Relaxed structures from a DFT study of perovskite CaHfO3; (001) film at 0% biaxial strain

They can include metastable forms, forms that only their symmetry keeps from distorting, and reference structures, such as a clean host or a free molecule. Many lattices were held, and may come from another functional. Learned potentials proposed many of the starting structures, and made any amorphous part.

A crystal, started in the perovskite structure (CaHfO3), relaxed in PBEsol while clamped as a (001) film:
{"group": "P2_1/m", "cell": {"a": 5.529, "b": 7.949, "c": 5.715, "beta": 90.05}, "sites": [["Ca", "2e", 0.0138, 0.75, 0.0512], ["Ca", "2e", 0.4864, 0.75, 0.5512], ["Hf", "2b", 0.5, 0, 0], ["Hf", "2c", 0, 0, 0.5], ["O", "2e", 0.1062, 0.25, 0.5399], ["O", "2e", 0.3938, 0.25, 0.0397], ["O", "4f", 0.1979, 0.5566, 0.7994], ["O", "4f", 0.302, 0.5565, 0.2993]]}

A crystal, started in the perovskite structure (CaHfO3), relaxed in r2SCAN+rVV10 while clamped as a (001) film:
{"group": "P2_1/m", "cell": {"a": 5.533, "b": 7.953, "c": 5.717, "beta": 90.05}, "sites": [["Ca", "2e", 0.0132, 0.75, 0.0511], ["Ca", "2e", 0.487, 0.75, 0.5511], ["Hf", "2b", 0.5, 0, 0], ["Hf", "2c", 0, 0, 0.5], ["O", "2e", 0.1047, 0.25, 0.5389], ["O", "2e", 0.3953, 0.25, 0.0386], ["O", "4f", 0.1977, 0.5555, 0.7995], ["O", "4f", 0.3023, 0.5554, 0.2995]]}

A crystal, started in the perovskite structure (CaHfO3), relaxed in LDA while clamped as a (001) film:
{"group": "P2_1/m", "cell": {"a": 5.471, "b": 7.875, "c": 5.67, "beta": 90.06}, "sites": [["Ca", "2e", 0.0149, 0.75, 0.0536], ["Ca", "2e", 0.4854, 0.75, 0.5536], ["Hf", "2b", 0.5, 0, 0], ["Hf", "2c", 0, 0, 0.5], ["O", "2e", 0.1092, 0.25, 0.5417], ["O", "2e", 0.3908, 0.25, 0.0414], ["O", "4f", 0.1969, 0.5584, 0.8001], ["O", "4f", 0.3031, 0.5582, 0.3001]]}
